Hexagonal Mg3PdGa2Al3 from first principles

The starting structure is a guess, made by putting other elements into another crystal's structure, and relaxing or resizing it with learned potentials.

Method
VASP relaxed the cell in r2SCAN, with PBE PAW potentials (Mg, Al, Ga_d, Pd), a 450 eV cutoff, Gaussian smearing of 0.1 eV. A copy was also relaxed with PBEsol (GPAW) and the machine-learned potential PET-OMat-S.

Computing times, on virtual CPUs of a shared Intel Xeon server
Method | k-points | One run
r2SCAN (VASP) | 5×5×8 | not given
r2SCAN (GPAW) | 5×5×8 | 9.6 min on 8 CPUs
PBEsol (GPAW) | 5×5×8 | 95 s on 2 CPUs
r2SCAN+rVV10 (VASP) | 5×5×8 | not given
HLE17 (VASP) | 5×5×8 | not given
HSE06 (VASP) | 6×6×8 | not given
PET-OMat-S | n/a | under 1 s on 1 CPU
One run is the wall time to compute the 9-atom cell from scratch, at fixed geometry with those k-points, plus any analysis of its bands, orbitals and charges, which differs between methods. HSE06 (VASP) takes its exact exchange from every second k-point along each axis.

The density of states is a broadened average over interpolated bands, and can be 20% or more from the value at the Fermi level itself.

Structure
data_Mg3PdGa2Al3
_symmetry_space_group_name_H-M 'P-62m'
_symmetry_Int_Tables_number 189
_cell_length_a 6.825
_cell_length_b 6.825
_cell_length_c 3.939
_cell_angle_alpha 90
_cell_angle_beta 90
_cell_angle_gamma 120
loop_
_atom_site_label
_atom_site_fract_x
_atom_site_fract_y
_atom_site_fract_z
Mg1 0 0.4011 0
Al1 0 0.7546 0.5
Ga1 0.3333 0.6667 0.5
Pd1 0 0 0

Stability
At 0 K, PET-OMat-S finds no imaginary vibration in a supercell of 72 atoms.

Properties
Property | Method and value
Formation energy (eV/atom) | r2SCAN gives −0.338, PBEsol gives −0.321, PET-OMat-S gives −0.300
Volume per atom (Å³) | r2SCAN gives 17.66, PBEsol gives 17.79, PET-OMat-S gives 18.19
Bulk modulus (GPa) | PBEsol gives 69, PET-OMat-S gives 67
Density of states at E_F (states/eV per atom) | r2SCAN gives 0.34, PBEsol gives 0.34
Highest phonon at Γ (cm⁻¹) | PBEsol gives 302, PET-OMat-S gives 279

It has no band gap in r2SCAN. It has none in HSE06 either.